Relaxed point defects in GaVO4 (I-4)

Each is one defect in a periodic cell, named by the atoms that it adds and removes. Nearby atoms may have rearranged, and its site needn't be the most stable one. Unless it was free, the lattice is the bulk crystal's, which may come from another functional.

F in place of one O atom (FGa8O31V8, charge -1), loosely relaxed in r2SCAN:
48
Lattice="-10.758 0 0 0 -10.758 0 -5.379 -5.379 8.0327" pbc="T T T"
Ga -10.871 -10.298 0.362
O -11.118 -7.051 0.809
O -4.808 -9.31 0.969
O -6.007 -6.731 0.958
O -10.223 -4.044 0.95
O -4.803 -3.938 0.954
O -11.135 -1.33 1.038
O -5.943 -1.344 0.996
V -5.412 -8.02 1.932
V -10.708 -2.699 1.929
V -5.352 -2.643 1.942
V -10.756 -8.167 2.059
F -9.27 -9.438 2.353
O -6.684 -8.594 2.891
O -4.135 -7.425 2.915
O -12.05 -3.222 2.874
O -6.606 -3.238 2.932
O -4.048 -2.074 2.901
O -12.152 -8.476 2.984
O -9.416 -2.254 2.964
O -9.676 -7.259 3.092
Ga -8.263 -8.226 3.805
Ga -2.65 -2.651 3.936
Ga -2.81 -7.964 4.047
Ga -8.04 -2.832 4.006
O -14.044 -9.49 4.947
O -12.805 -12.01 4.957
O -8.584 -9.595 5.02
O -7.58 -6.934 5.008
O -8.535 -4.288 4.956
O -14.009 -3.986 5.019
O -7.524 -12.205 5.084
O -13.255 -6.686 5.295
V -13.407 -10.736 5.931
V -8.062 -10.867 6.008
V -8.025 -5.595 5.969
V -13.525 -5.199 6.14
O -14.666 -11.345 6.91
O -12.129 -10.126 6.902
O -6.737 -5.08 6.938
O -12.052 -4.725 6.887
O -9.377 -11.376 6.991
O -6.761 -10.333 6.991
O -9.361 -6.043 6.976
O -14.709 -5.348 7.328
Ga -16.079 -10.861 7.977
Ga -10.765 -10.723 7.973
Ga -10.713 -5.348 7.962

F in place of one O atom (FGa8O31V8, atomic moments summing to 0.9 μB), loosely relaxed in r2SCAN:
48
Lattice="-10.758 0 0 0 -10.758 0 -5.379 -5.379 8.0327" pbc="T T T"
Ga -5.384 -10.745 0.027
Ga -5.368 -5.398 0.029
F -10.199 -9.444 0.885
O -0.654 -6.777 0.913
O -10.214 -3.976 1.034
O -11.378 -1.403 1.032
O -5.933 -1.401 1.043
O -4.805 -9.375 1.079
O -5.918 -6.791 1.074
O -4.832 -3.994 1.072
V -10.772 -7.97 1.987
V -10.782 -2.695 2.008
V -5.387 -2.692 2.029
V -5.344 -8.073 2.059
O -11.975 -8.748 3.02
O -6.631 -8.619 3.047
O -4.039 -7.519 3.016
O -9.43 -7.438 2.966
O -12.059 -3.272 2.988
O -6.694 -3.238 2.992
O -9.49 -2.106 2.963
O -4.098 -2.143 3.012
Ga -13.45 -13.458 4.036
Ga -8.09 -13.407 4.01
Ga -13.35 -8.106 3.993
Ga -8.083 -8.036 4.008
O -7.524 -12.013 5.038
O -12.833 -6.67 5.041
O -8.67 -4.053 5.036
O -12.881 -12.067 5.066
O -13.976 -9.455 5.077
O -8.653 -9.428 5.058
O -7.52 -6.634 5.063
O -14.004 -4.114 5.058
V -13.43 -10.76 6.033
V -8.068 -10.713 6.019
V -13.432 -5.41 6.018
V -8.102 -5.34 6.007
O -6.755 -10.124 6.946
O -14.737 -11.313 6.991
O -9.332 -11.287 7.025
O -12.144 -10.219 7.027
O -14.742 -6.016 6.966
O -9.38 -5.909 6.989
O -12.181 -4.83 7.033
O -6.795 -4.758 6.976
Ga -5.446 -5.523 7.896
Ga -5.392 -10.745 8

F in place of one O atom (FGa20O79V20, charge +1), relaxed in r2SCAN:
120
Lattice="10.758 5.379 -8.0327 -5.379 10.758 -8.0327 10.758 5.379 8.0327" pbc="T T T"
O 6.655 14.014 -13.081
Ga 8.064 13.451 -12.05
Ga 2.684 13.443 -12.035
O 8.62 9.473 -11.01
O 2.123 12.048 -11.007
O 7.498 12.054 -11.015
O 3.267 14.844 -11.015
O 8.613 14.851 -11.013
V 2.701 10.762 -10.036
V 8.061 10.766 -10.041
V 8.056 16.136 -10.032
O 1.414 10.184 -9.066
O 6.779 10.205 -9.061
O -1.372 11.324 -9.075
O 3.986 11.338 -9.064
O 9.356 11.332 -9.061
O 6.771 15.574 -9.058
O 12.16 15.586 -9.067
O 9.353 16.696 -9.069
Ga 10.8 10.841 -8.086
Ga 0.026 10.751 -8.032
Ga 5.379 10.775 -8.03
Ga 10.762 16.149 -8.035
F 11.232 6.667 -7.086
O 5.945 6.789 -7
O -0.562 9.369 -6.997
O 4.82 9.368 -7.004
O 10.28 9.377 -7.017
O 0.577 12.158 -7.003
O 5.951 12.159 -6.985
O 11.357 12.168 -6.988
O 4.821 14.74 -6.983
O 10.207 14.75 -6.995
O 11.329 17.544 -7.004
O 15.521 20.115 -6.98
V -0.001 8.08 -6.017
V 5.38 8.083 -6.029
V 10.755 8.108 -6.032
V 0.014 13.447 -6.032
V 5.392 13.453 -6.012
V 10.777 13.467 -6.02
V 16.124 18.812 -6.008
O 12.12 8.516 -5.153
O -1.302 7.517 -5.054
O 4.09 7.527 -5.057
O 6.682 8.655 -5.061
O 9.487 12.886 -5.056
O 14.845 12.894 -5.058
O 1.296 14.013 -5.052
O 12.063 19.392 -5.054
O 9.494 7.638 -5.034
O 1.285 8.644 -5.039
O 4.102 12.89 -5.036
O 6.685 14.022 -5.04
O 12.059 14.035 -5.046
O 14.847 18.248 -5.032
Ga 13.512 8.04 -3.974
Ga 2.691 8.085 -4.016
Ga 8.021 8.115 -3.965
Ga 2.694 13.445 -4.021
Ga 8.089 13.452 -4.027
Ga 13.462 13.47 -4.016
O 3.269 4.079 -2.982
O 2.15 6.67 -2.988
O 7.526 6.666 -2.999
O 12.854 6.675 -2.977
O 3.256 9.475 -2.975
O 8.666 9.485 -2.966
O 13.994 9.486 -3.002
O 2.131 12.062 -2.975
O 7.529 12.066 -2.977
O 12.881 12.067 -2.993
O 18.238 12.075 -3.005
O 8.674 14.848 -2.99
O 3.228 14.867 -2.988
O 14.033 14.854 -2.975
V 2.709 5.376 -2.02
V 8.081 5.374 -2.009
V 2.695 10.769 -2.004
V 8.088 10.783 -1.994
V 13.441 10.782 -2.015
V 18.794 10.787 -2.039
V 8.11 16.133 -2.02
O 20.112 11.37 -1.065
O 1.41 4.801 -1.044
O 6.784 4.82 -1.042
O 3.992 5.937 -1.04
O 9.365 5.936 -1.032
O 6.791 10.22 -1.031
O 12.154 10.223 -1.039
O 17.524 10.228 -1.048
O 3.99 11.338 -1.036
O 9.373 11.346 -1.02
O 14.737 11.336 -1.046
O 6.819 15.538 -1.03
Ga 5.297 15.923 -0.178
Ga 5.39 5.382 0
Ga 10.756 5.382 0.019
Ga 5.378 10.757 -0.004
Ga 10.767 10.773 0.019
Ga 16.124 10.774 0.003
O 4.826 3.979 1.03
O 5.945 6.78 1.033
O 11.322 6.781 1.044
O 4.809 9.362 1.021
O 10.205 9.368 1.039
O 15.585 9.368 1.031
O 5.933 12.16 1.042
O 11.33 12.168 1.051
V 5.376 8.075 1.998
V 10.761 8.075 2.014
V 16.149 8.076 2.004
O 4.096 2.11 2.971
O 9.465 7.514 2.984
O 14.857 7.507 2.975
O 12.052 8.632 2.992
O 6.664 8.656 2.965
Ga 8.061 8.097 3.99
Ga 13.46 8.07 4.004
O 12.916 6.659 5.046

F in place of one O atom (FGa8O31V8, charge +1), loosely relaxed in HSE06:
48
Lattice="-10.758 0 0 0 -10.758 0 -5.379 -5.379 8.0327" pbc="T T T"
Ga -5.379 -10.741 0.028
Ga -5.389 -5.381 0.016
F -10.308 -9.479 0.95
O -11.204 -6.776 1.023
O -5.919 -6.793 1.042
O -5.899 -1.398 1.035
O -4.827 -9.354 1.069
O -10.208 -3.966 1.064
O -4.863 -3.988 1.056
O -11.353 -1.406 1.053
V -5.37 -8.06 2.021
V -10.757 -8.033 2.004
V -10.768 -2.687 2.033
V -5.382 -2.687 2.014
O -9.403 -7.655 2.875
O -6.656 -8.609 2.994
O -12.013 -8.48 2.989
O -4.083 -7.504 2.991
O -12.039 -3.241 2.998
O -6.685 -3.198 2.979
O -4.088 -2.169 2.986
O -9.49 -2.115 2.983
Ga -8.073 -13.401 4.006
Ga -2.698 -2.703 4.021
Ga -8.02 -8.098 4.062
Ga -2.722 -8.034 4.057
O -13.948 -9.491 5.016
O -7.594 -6.628 5.024
O -8.645 -4.044 5.036
O -12.903 -12.077 5.067
O -7.547 -12.026 5.077
O -8.629 -9.455 5.085
O -12.86 -6.669 5.076
O -13.969 -4.117 5.059
V -13.428 -10.772 6.01
V -13.414 -5.38 6.035
V -8.115 -5.329 5.989
V -8.084 -10.751 6.054
O -14.733 -11.288 6.979
O -9.365 -11.296 7.011
O -12.153 -10.237 6.985
O -6.796 -10.212 7.033
O -14.704 -5.959 7.007
O -9.368 -5.858 6.984
O -12.149 -4.823 7.008
O -6.786 -4.8 6.951
Ga -5.468 -5.595 7.854
Ga -16.1 -10.686 7.993

F in place of one O atom (FGa8O31V8, atomic moments summing to 1 μB), relaxed in HSE06:
48
Lattice="-10.758 0 0 0 -10.758 0 -5.379 -5.379 8.0327" pbc="T T T"
Ga -5.387 -10.749 0.026
Ga -5.362 -5.391 0.029
F -10.227 -9.449 0.897
O -0.63 -6.782 0.912
O -10.252 -3.976 1.036
O -11.344 -1.405 1.035
O -5.9 -1.407 1.047
O -4.841 -9.375 1.08
O -5.873 -6.79 1.075
O -4.855 -3.988 1.078
V -10.77 -7.964 1.989
V -10.782 -2.696 2.008
V -5.384 -2.691 2.03
V -5.343 -8.074 2.056
O -11.977 -8.714 3.019
O -6.63 -8.582 3.039
O -4.036 -7.557 3.004
O -9.429 -7.464 2.964
O -12.059 -3.233 2.983
O -6.691 -3.206 2.987
O -4.098 -2.167 3.008
O -9.492 -2.144 2.961
Ga -13.45 -13.451 4.036
Ga -8.088 -13.411 4.011
Ga -13.354 -8.112 3.997
Ga -8.082 -8.034 4.007
O -7.56 -12.011 5.04
O -12.867 -6.674 5.045
O -8.639 -4.055 5.042
O -12.909 -12.061 5.072
O -13.944 -9.46 5.088
O -8.629 -9.432 5.052
O -7.556 -6.636 5.074
O -13.964 -4.115 5.058
V -13.429 -10.761 6.041
V -8.072 -10.711 6.013
V -13.431 -5.412 6.015
V -8.105 -5.341 6.009
O -6.761 -10.152 6.936
O -14.735 -11.28 6.996
O -9.33 -11.251 7.019
O -12.142 -10.25 7.025
O -14.742 -5.985 6.958
O -9.38 -5.878 6.987
O -12.182 -4.864 7.025
O -6.801 -4.794 6.981
Ga -5.443 -5.527 7.897
Ga -5.401 -10.742 7.996

F in place of one O atom (FGa8O31V8, charge -1), loosely relaxed in HSE06:
48
Lattice="-10.758 0 0 0 -10.758 0 -5.379 -5.379 8.0327" pbc="T T T"
Ga -10.86 -10.302 0.363
O -11.088 -7.056 0.815
O -4.847 -9.306 0.975
O -5.976 -6.73 0.964
O -10.259 -4.041 0.951
O -4.838 -3.933 0.952
O -11.104 -1.334 1.045
O -5.916 -1.346 0.999
V -5.42 -8.019 1.936
V -10.71 -2.701 1.928
V -5.355 -2.644 1.94
V -10.752 -8.167 2.058
F -9.291 -9.457 2.358
O -6.694 -8.561 2.887
O -4.144 -7.458 2.919
O -12.052 -3.191 2.868
O -6.609 -3.206 2.926
O -4.054 -2.109 2.895
O -12.151 -8.449 2.968
O -9.421 -2.295 2.96
O -9.675 -7.282 3.094
Ga -8.264 -8.219 3.814
Ga -2.653 -2.652 3.935
Ga -2.803 -7.964 4.04
Ga -8.039 -2.832 4.006
O -14.015 -9.487 4.948
O -12.842 -12.008 4.96
O -8.547 -9.596 5.022
O -7.604 -6.927 5.029
O -8.49 -4.286 4.97
O -13.98 -3.993 5.019
O -7.554 -12.201 5.083
O -13.287 -6.682 5.289
V -13.41 -10.732 5.928
V -8.057 -10.867 6.006
V -8.015 -5.589 5.982
V -13.527 -5.206 6.132
O -14.668 -11.304 6.907
O -12.13 -10.156 6.892
O -6.731 -5.101 6.947
O -12.058 -4.768 6.876
O -9.374 -11.341 6.984
O -6.76 -10.363 6.985
O -9.349 -6.004 6.982
O -14.705 -5.324 7.312
Ga -16.083 -10.866 7.984
Ga -10.766 -10.722 7.97
Ga -10.715 -5.347 7.963

Mo in place of one Ga atom (Ga7MoO32V8, charge +1, atomic moments summing to 1.9 μB), loosely relaxed in r2SCAN:
48
Lattice="-10.758 0 0 0 -10.758 0 -5.379 -5.379 8.0327" pbc="T T T"
Mo -10.751 -10.748 0.002
Ga -5.374 -10.744 0.022
Ga -5.382 -5.377 0.002
O -4.748 -9.373 1.045
O -5.897 -6.798 1.027
O -11.38 -6.736 1.049
O -4.857 -3.961 1.028
O -11.236 -1.434 1.027
O -6.002 -1.379 1.017
O -10.248 -9.33 1.058
O -10.139 -4.044 1.066
V -5.345 -8.081 2.007
V -5.41 -2.664 1.991
V -10.788 -7.965 2.069
V -10.724 -2.792 2.06
O -6.665 -8.662 2.934
O -9.421 -7.449 2.939
O -12.1 -3.29 2.924
O -4.097 -2.083 2.93
O -4.094 -7.508 3.029
O -6.674 -3.234 2.998
O -12.032 -8.573 3.058
O -9.496 -2.178 3.064
Ga -8.049 -8.098 3.969
Ga -2.713 -2.656 3.962
Ga -8.037 -13.424 4.058
Ga -13.478 -8.087 4.072
O -12.895 -12.055 5.025
O -8.628 -9.473 5.012
O -7.551 -6.659 4.988
O -13.952 -4.116 4.956
O -7.477 -12.047 5.104
O -14.046 -9.482 5.092
O -12.828 -6.721 5.108
O -8.663 -4.05 5.084
V -13.468 -10.794 6.034
V -8.055 -10.726 6.032
V -8.159 -5.41 5.969
V -13.336 -5.341 5.964
O -14.763 -11.387 6.994
O -9.346 -11.275 7.003
O -12.187 -10.24 7.016
O -6.766 -10.129 6.997
O -9.402 -5.988 6.978
O -14.699 -5.853 6.99
O -6.806 -4.87 6.996
O -12.093 -4.743 6.963
Ga -5.384 -10.76 8.005

Mo in place of one Ga atom (Ga7MoO32V8, atomic moments summing to 2.8 μB), loosely relaxed in r2SCAN:
48
Lattice="-10.758 0 0 0 -10.758 0 -5.379 -5.379 8.0327" pbc="T T T"
Mo -10.782 -10.744 0.038
Ga -10.744 -5.372 0.014
Ga -5.384 -5.37 0.007
O -4.723 -9.375 1.023
O -10.286 -9.286 1.047
O -5.883 -6.799 1.026
O -4.889 -3.934 1.014
O -11.255 -1.488 0.993
O -6.011 -1.341 1.02
O -11.434 -6.7 1.07
O -10.036 -4.051 1.062
V -5.347 -8.103 1.994
V -5.406 -2.626 1.986
V -10.819 -7.939 2.085
V -10.681 -2.807 2.06
O -6.694 -8.695 2.874
O -4.057 -2.062 2.885
O -9.449 -7.441 2.993
O -12.049 -3.308 2.968
O -6.64 -3.18 3.029
O -9.452 -2.076 3.041
O -12.068 -8.609 3.071
O -4.128 -7.545 3.058
Ga -2.693 -2.664 3.94
Ga -8.05 -8.113 3.952
Ga -8.067 -13.432 4.063
Ga -13.476 -8.08 4.096
O -14.006 -4.09 4.937
O -12.917 -12.037 5.006
O -8.579 -9.526 4.984
O -7.476 -6.717 4.979
O -8.685 -4.129 4.982
O -14.069 -9.469 5.129
O -12.87 -6.711 5.133
O -7.468 -12.109 5.179
V -8.155 -5.461 5.932
V -13.489 -10.8 6.04
V -13.353 -5.29 5.972
V -8.025 -10.744 6.051
O -9.429 -6.026 6.937
O -12.075 -4.682 6.943
O -14.775 -11.415 6.997
O -9.331 -11.256 7.031
O -12.196 -10.262 7.021
O -6.736 -10.123 7.004
O -14.69 -5.756 7.041
O -6.827 -4.929 7.002
Ga -10.747 -16.114 8.009

Mo in place of one Ga atom (Ga7MoO32V8, charge +2, atomic moments summing to 0.9 μB), loosely relaxed in r2SCAN:
48
Lattice="-10.758 0 0 0 -10.758 0 -5.379 -5.379 8.0327" pbc="T T T"
Mo -10.75 -10.746 0.001
Ga -5.374 -10.749 0.04
Ga -5.383 -5.377 0.002
O -4.738 -9.369 1.029
O -5.898 -6.802 1.022
O -4.86 -3.96 1.028
O -6.017 -1.388 1.001
O -10.247 -9.39 1.08
O -11.354 -6.749 1.055
O -10.161 -4.023 1.061
O -11.241 -1.37 1.053
V -5.34 -8.079 1.996
V -5.42 -2.669 1.984
V -10.791 -7.962 2.083
V -10.722 -2.794 2.071
O -6.656 -8.668 2.927
O -9.415 -7.468 2.927
O -12.111 -3.271 2.903
O -4.114 -2.078 2.929
O -4.087 -7.5 3.015
O -6.686 -3.245 2.988
O -12.01 -8.542 3.091
O -9.517 -2.213 3.096
Ga -2.726 -13.386 3.953
Ga -8.036 -8.123 3.963
Ga -8.013 -13.412 4.068
Ga -2.748 -8.101 4.077
O -13.917 -4.137 4.922
O -12.884 -12.063 5.034
O -8.635 -9.464 5.023
O -7.582 -6.635 4.954
O -7.47 -12.036 5.11
O -14.052 -9.493 5.097
O -12.85 -6.726 5.118
O -8.645 -4.038 5.109
V -13.333 -5.338 5.95
V -13.464 -10.801 6.042
V -8.058 -10.719 6.041
V -8.16 -5.412 5.959
O -14.755 -11.401 7.009
O -9.344 -11.275 7.005
O -12.189 -10.24 7.018
O -6.772 -10.119 7.016
O -9.38 -5.967 6.98
O -14.753 -5.854 6.974
O -6.737 -4.864 6.968
O -12.107 -4.77 6.961
Ga -5.382 -10.761 7.988

Mo in place of one Ga atom (Ga7MoO32V8, charge +3), loosely relaxed in r2SCAN:
48
Lattice="-10.758 0 0 0 -10.758 0 -5.379 -5.379 8.0327" pbc="T T T"
Ga -5.386 -5.395 0.001
Ga -5.361 -10.779 0.065
O -10.368 -9.312 0.963
O -5.655 -6.881 1.023
O -11.02 -1.366 1.041
O -6.114 -1.352 1.027
O -4.644 -9.478 1.092
O -11.4 -6.658 1.127
O -5.133 -3.968 1.106
O -10.154 -4.078 1.153
V -5.105 -8.114 2.041
V -5.689 -2.679 2.047
V -10.683 -7.85 2.072
V -10.85 -2.883 2.108
O -9.152 -7.433 2.604
O -12.423 -3.245 2.557
O -7.076 -3.178 2.934
O -3.748 -7.573 2.951
O -6.389 -8.546 3.104
O -4.434 -2.223 3.134
O -11.674 -8.431 3.29
O -9.898 -2.385 3.391
Ga -7.89 -7.927 3.883
Ga -2.901 -2.804 3.88
Ga -13.325 -8.264 4.134
Ga -8.207 -13.252 4.168
O -7.715 -6.258 4.693
O -13.757 -4.483 4.684
O -7.61 -11.721 4.906
O -13.93 -9.769 4.917
O -12.971 -12.411 5.092
O -8.583 -9.084 5.09
O -12.81 -7.009 5.413
O -8.633 -3.736 5.488
V -13.202 -5.463 5.923
V -13.482 -11.037 5.991
V -8.05 -10.453 5.985
V -8.241 -5.296 5.957
O -9.426 -6.01 6.91
O -12.006 -4.762 6.872
O -14.825 -11.475 6.981
O -9.301 -11.011 6.974
O -12.213 -10.485 6.964
O -6.699 -10.004 6.962
O -14.681 -5.718 7.026
O -6.738 -5.067 7.031
Mo -16.081 -16.124 8.031
Ga -5.389 -10.739 7.966

Mo in place of one Ga atom (Ga7MoO32V8, charge -1), loosely relaxed in r2SCAN:
48
Lattice="-10.758 0 0 0 -10.758 0 -5.379 -5.379 8.0327" pbc="T T T"
Mo -0.058 -10.624 0.009
Ga -10.758 -5.389 0.26
O -4.842 -9.225 0.807
O -4.755 -3.824 0.821
O -5.898 -1.23 0.897
O -10.627 -9.138 1.086
O -5.982 -6.641 1.102
O -10.009 -3.988 1.141
O -10.878 -1.326 1.132
O -11.457 -6.522 1.502
V -5.154 -2.476 1.814
V -5.551 -8.102 1.896
V -10.398 -2.648 2.169
V -11.063 -7.992 2.333
O -3.693 -1.879 2.505
O -6.972 -8.793 2.571
O -9.018 -2.045 3.034
O -4.453 -7.718 3.144
O -6.204 -2.99 3.054
O -12.406 -8.706 3.159
O -11.716 -3.017 3.227
O -9.694 -7.765 3.367
Ga -2.574 -13.228 3.839
Ga -8.112 -8.419 3.967
Ga -7.736 -2.826 4.06
Ga -3.008 -8.092 4.2
O -8.319 -4.466 4.583
O -3.302 -3.889 4.711
O -8.374 -9.978 4.892
O -13.119 -11.835 5.011
O -13.112 -6.599 4.989
O -7.427 -7.156 5.085
O -14.317 -9.342 5.426
O -7.336 -12.509 5.503
V -8.101 -5.711 5.772
V -13.451 -5.105 5.788
V -7.96 -11.045 6.159
V -13.612 -10.712 6.191
O -9.57 -5.994 6.649
O -12.105 -4.562 6.729
O -14.752 -5.408 6.914
O -12.219 -10.185 7.044
O -6.937 -5.182 6.965
O -9.385 -11.414 7.054
O -14.777 -11.437 7.231
O -6.774 -10.323 7.164
Ga -10.781 -5.253 7.777
Ga -10.761 -10.701 8.018

Mo in place of one Ga atom (Ga7MoO32V8, charge +2, atomic moments summing to 0.9 μB), loosely relaxed in HSE06:
48
Lattice="-10.758 0 0 0 -10.758 0 -5.379 -5.379 8.0327" pbc="T T T"
Mo -10.75 -10.746 0.002
Ga -5.373 -10.749 0.036
Ga -5.382 -5.377 0.001
O -4.771 -9.369 1.032
O -5.865 -6.803 1.028
O -4.891 -3.958 1.032
O -5.982 -1.392 1.001
O -10.262 -9.409 1.084
O -11.319 -6.763 1.061
O -10.198 -4.009 1.068
O -11.227 -1.348 1.058
V -5.34 -8.08 1.996
V -5.419 -2.67 1.984
V -10.782 -7.984 2.071
V -10.735 -2.771 2.059
O -6.653 -8.635 2.927
O -9.424 -7.505 2.924
O -12.106 -3.234 2.896
O -4.117 -2.114 2.931
O -4.084 -7.531 3.008
O -6.688 -3.211 2.983
O -12.005 -8.512 3.08
O -9.523 -2.245 3.084
Ga -2.729 -13.39 3.957
Ga -8.033 -8.121 3.966
Ga -8.016 -13.408 4.065
Ga -2.745 -8.102 4.074
O -13.887 -4.143 4.935
O -12.917 -12.067 5.043
O -8.603 -9.463 5.028
O -7.613 -6.631 4.966
O -7.503 -12.032 5.109
O -14.017 -9.495 5.096
O -12.884 -6.719 5.124
O -8.609 -4.045 5.114
V -13.465 -10.8 6.041
V -8.057 -10.719 6.041
V -8.138 -5.402 5.97
V -13.354 -5.349 5.962
O -14.755 -11.366 7.006
O -9.343 -11.241 6.999
O -12.188 -10.271 7.009
O -6.775 -10.153 7.017
O -9.367 -5.931 6.975
O -14.774 -5.838 6.968
O -6.714 -4.881 6.959
O -12.119 -4.806 6.955
Ga -5.383 -10.761 7.993

Mo in place of one Ga atom (Ga7MoO32V8, charge +1, atomic moments summing to 1.9 μB), loosely relaxed in HSE06:
48
Lattice="-10.758 0 0 0 -10.758 0 -5.379 -5.379 8.0327" pbc="T T T"
Mo -10.754 -10.748 0
Ga -5.374 -10.746 0.019
Ga -5.382 -5.376 0.001
O -4.781 -9.374 1.049
O -5.861 -6.8 1.031
O -4.893 -3.957 1.032
O -11.234 -1.445 1.028
O -5.97 -1.382 1.02
O -10.252 -9.32 1.058
O -11.345 -6.742 1.061
O -10.172 -4.039 1.078
V -5.345 -8.082 2.007
V -10.734 -2.775 2.046
V -5.411 -2.664 1.992
V -10.779 -7.983 2.056
O -6.664 -8.627 2.933
O -9.436 -7.479 2.945
O -12.089 -3.26 2.922
O -4.101 -2.121 2.933
O -4.091 -7.538 3.021
O -6.675 -3.201 2.996
O -12.022 -8.537 3.051
O -9.503 -2.215 3.053
Ga -8.049 -8.094 3.972
Ga -2.713 -2.661 3.965
Ga -8.042 -13.423 4.058
Ga -13.473 -8.085 4.069
O -12.927 -12.058 5.031
O -8.596 -9.472 5.016
O -7.587 -6.651 4.997
O -13.916 -4.127 4.965
O -7.511 -12.044 5.105
O -14.008 -9.482 5.092
O -12.856 -6.707 5.107
O -8.633 -4.061 5.085
V -13.469 -10.793 6.032
V -8.054 -10.725 6.031
V -13.354 -5.351 5.979
V -8.143 -5.401 5.982
O -14.762 -11.354 6.989
O -9.343 -11.238 6.999
O -12.187 -10.274 7.008
O -6.768 -10.162 6.998
O -9.398 -5.954 6.964
O -14.688 -5.851 6.99
O -6.814 -4.869 6.988
O -12.099 -4.778 6.954
Ga -5.383 -10.761 8.009

Mo in place of one Ga atom (Ga7MoO32V8, atomic moments summing to 2.8 μB), loosely relaxed in HSE06:
48
Lattice="-10.758 0 0 0 -10.758 0 -5.379 -5.379 8.0327" pbc="T T T"
Mo -0.093 -0.097 0.086
O -4.78 -9.342 1.015
O -5.88 -6.784 1.035
O -10.045 -4.007 0.963
O -4.915 -3.953 1.029
O -0.696 -1.508 0.995
O -5.894 -1.341 1.014
O -10.298 -9.349 1.077
O -11.294 -6.75 1.058
V -5.361 -8.078 1.993
V -5.373 -2.635 1.994
V -10.785 -8.011 2.06
V -10.708 -2.855 2.066
O -6.681 -8.636 2.908
O -4.033 -2.151 2.919
O -9.492 -12.755 3.022
O -12.067 -8.541 3.036
O -9.457 -7.527 2.997
O -4.118 -7.548 3.019
O -6.645 -3.106 3.003
O -11.997 -3.411 3.101
Ga -8.105 -13.351 3.98
Ga -8.042 -8.105 3.991
Ga -13.406 -2.722 3.965
Ga -2.73 -8.065 4.076
O -12.929 -12.044 4.996
O -8.543 -9.514 5.018
O -7.522 -6.688 5.018
O -8.582 -4.089 4.959
O -14.023 -9.475 5.085
O -12.959 -6.662 5.109
O -14.031 -4.062 5.076
O -7.504 -12.102 5.175
V -8.091 -5.37 5.928
V -13.48 -10.805 6.003
V -13.427 -5.316 6.029
V -8.036 -10.76 6.06
O -14.774 -11.403 6.929
O -9.359 -5.885 6.929
O -6.778 -4.827 6.933
O -9.35 -11.241 7.021
O -12.201 -10.295 6.996
O -6.753 -10.202 7.022
O -12.11 -4.761 6.95
O -14.697 -5.822 7.093
Ga -10.734 -16.097 7.999
Ga -16.086 -10.753 8.022
Ga -10.777 -10.745 8.03

Mo in place of one Ga atom (Ga7MoO32V8, charge +3), relaxed in HSE06:
48
Lattice="-10.758 0 0 0 -10.758 0 -5.379 -5.379 8.0327" pbc="T T T"
Ga -5.387 -5.394 0.002
Ga -5.361 -10.782 0.072
O -10.383 -9.331 0.949
O -5.629 -6.875 1.027
O -6.075 -1.366 1.032
O -10.996 -1.348 1.033
O -4.687 -9.471 1.099
O -11.36 -6.675 1.117
O -10.19 -4.06 1.142
O -5.159 -3.974 1.111
V -5.112 -8.107 2.04
V -5.682 -2.687 2.048
V -10.678 -7.865 2.061
V -10.852 -2.869 2.099
O -9.161 -7.47 2.608
O -12.411 -3.204 2.564
O -3.755 -7.6 2.944
O -7.07 -3.147 2.93
O -6.389 -8.505 3.1
O -4.433 -2.262 3.13
O -11.679 -8.411 3.269
O -9.89 -2.406 3.371
Ga -7.89 -7.925 3.889
Ga -2.9 -2.805 3.887
Ga -13.324 -8.263 4.124
Ga -8.207 -13.251 4.162
O -7.737 -6.265 4.713
O -13.738 -4.477 4.703
O -7.65 -11.721 4.913
O -13.891 -9.767 4.921
O -13.003 -12.406 5.1
O -8.555 -9.088 5.094
O -12.851 -7 5.408
O -8.591 -3.749 5.481
V -13.218 -5.468 5.93
V -13.475 -11.029 5.992
V -8.059 -10.457 5.986
V -8.225 -5.294 5.968
O -9.411 -5.974 6.919
O -12.024 -4.802 6.882
O -14.815 -11.433 6.976
O -9.308 -10.981 6.97
O -12.209 -10.51 6.961
O -6.71 -10.043 6.956
O -14.701 -5.703 7.033
O -6.719 -5.089 7.044
Mo -16.079 -16.126 8.031
Ga -5.391 -10.737 7.959

Mo in place of one Ga atom (Ga7MoO32V8, charge -1), relaxed in HSE06:
48
Lattice="-10.758 0 0 0 -10.758 0 -5.379 -5.379 8.0327" pbc="T T T"
Mo -0.052 -10.608 0.006
Ga -10.757 -5.38 0.267
O -4.872 -9.236 0.82
O -4.816 -3.833 0.85
O -5.867 -1.236 0.899
O -10.617 -9.122 1.11
O -5.931 -6.652 1.111
O -10.053 -3.959 1.133
O -10.87 -1.323 1.149
O -11.416 -6.525 1.508
V -5.164 -2.478 1.825
V -5.546 -8.11 1.904
V -10.414 -2.619 2.152
V -11.047 -8.001 2.318
O -3.703 -1.928 2.511
O -6.966 -8.751 2.586
O -9.027 -2.071 3.021
O -12.399 -8.675 3.139
O -4.446 -7.757 3.138
O -6.214 -2.943 3.06
O -11.716 -2.981 3.214
O -9.7 -7.797 3.365
Ga -2.574 -13.247 3.845
Ga -8.114 -8.403 3.974
Ga -7.751 -2.828 4.057
Ga -2.994 -8.089 4.19
O -8.28 -4.47 4.591
O -3.277 -3.908 4.721
O -8.322 -9.97 4.895
O -13.164 -11.853 5.016
O -13.136 -6.599 4.994
O -7.453 -7.147 5.099
O -14.274 -9.35 5.412
O -7.38 -12.504 5.497
V -8.08 -5.696 5.79
V -13.468 -5.124 5.803
V -7.956 -11.04 6.15
V -13.615 -10.72 6.181
O -9.557 -5.945 6.641
O -12.127 -4.604 6.745
O -14.746 -5.417 6.886
O -6.938 -5.181 6.944
O -9.384 -11.36 7.029
O -12.221 -10.24 7.03
O -14.779 -11.402 7.225
O -6.771 -10.361 7.159
Ga -10.781 -5.257 7.773
Ga -10.765 -10.707 8.019
